Relaxed structures: In0.375Al0.625As0.8125P0.1875/In0.6875Ga0.3125P on InP(001)

Each layer is strained to the substrate's lattice, and an alloy is one quasirandom cell.

A superlattice of the two layers (Al15As20Ga6In27P28), relaxed in r2SCAN:
96
Lattice="8.3226 0 0 0 8.3226 0 0 0 33.8013" pbc="T T T"
Al 0.01 4.124 0.648
Al 4.156 0.033 0.698
Al 4.152 4.119 0.679
In 0.008 0.024 0.751
As 2.079 4.056 2.029
As 6.245 4.055 1.997
As 6.117 0.091 2.149
As 2.208 0.093 2.165
Al 2.111 2.111 3.543
Al 6.212 2.119 3.519
In 6.169 6.188 3.53
In 2.157 6.2 3.556
As 8.314 2.077 4.84
As 4.171 2.194 4.936
As 8.314 6.254 4.985
P 4.174 6.145 5.097
In 4.198 0.002 6.444
Al 4.17 4.183 6.407
In 8.278 0.033 6.499
In 8.318 4.137 6.467
As 2.21 4.169 7.885
As 6.115 4.166 7.896
As 2.094 8.32 8.009
P 6.221 8.32 8.013
Al 2.122 2.119 9.248
Al 6.2 2.07 9.214
Al 2.156 6.208 9.297
Al 6.169 6.254 9.263
As 8.313 2.207 10.492
As 8.315 6.123 10.535
As 4.17 2.083 10.61
P 4.171 6.241 10.644
In 0.002 0.019 11.938
Al 4.173 4.182 11.941
Al 4.162 8.302 11.925
Al 8.311 4.146 12
As 2.111 4.087 13.319
As 6.211 4.088 13.343
As 2.191 0.077 13.358
As 6.134 0.078 13.361
Al 2.129 2.076 14.763
Al 6.195 2.072 14.775
In 2.159 6.246 14.837
In 6.166 6.253 14.847
As 0.005 2.063 16.048
As 4.157 1.994 16.192
As 0.004 6.254 16.279
P 4.159 6.339 16.396
Ga 4.158 0.005 17.706
In 0.006 4.096 17.702
In 4.157 4.153 17.705
In 0.007 0.061 17.755
P 2.209 0.027 19.108
P 6.117 0.036 19.09
P 6.242 4.126 19.134
P 2.082 4.137 19.153
In 6.208 6.241 20.528
In 2.133 2.084 20.63
In 6.19 2.083 20.626
In 2.121 6.241 20.572
P 8.322 2.073 22.023
P 8.304 6.254 21.956
P 4.187 6.138 22.073
P 4.163 2.19 22.165
In 8.296 8.299 23.447
Ga 4.181 4.198 23.475
In 8.3 4.19 23.454
In 4.183 8.295 23.455
P 2.188 4.267 24.801
P 6.132 4.166 24.883
P 2.077 8.22 24.851
P 6.241 8.322 24.935
In 2.113 2.084 26.162
Ga 6.202 2.076 26.174
Ga 2.117 6.245 26.151
Ga 6.209 6.247 26.161
P 8.216 2.099 27.444
P 0.001 6.219 27.352
P 4.164 6.339 27.465
P 4.26 1.977 27.558
In 8.302 8.291 28.841
In 4.184 4.187 28.857
In 8.298 4.19 28.88
Ga 4.187 8.292 28.874
P 2.178 8.304 30.201
P 2.094 4.171 30.281
P 6.226 4.19 30.336
P 6.149 8.282 30.253
In 2.115 2.062 31.687
In 6.209 2.061 31.706
In 2.118 6.251 31.741
In 6.207 6.251 31.8
P 0.008 2.145 33.117
P 4.155 2.067 33.216
P 0.017 6.165 33.202
P 4.146 6.246 33.315
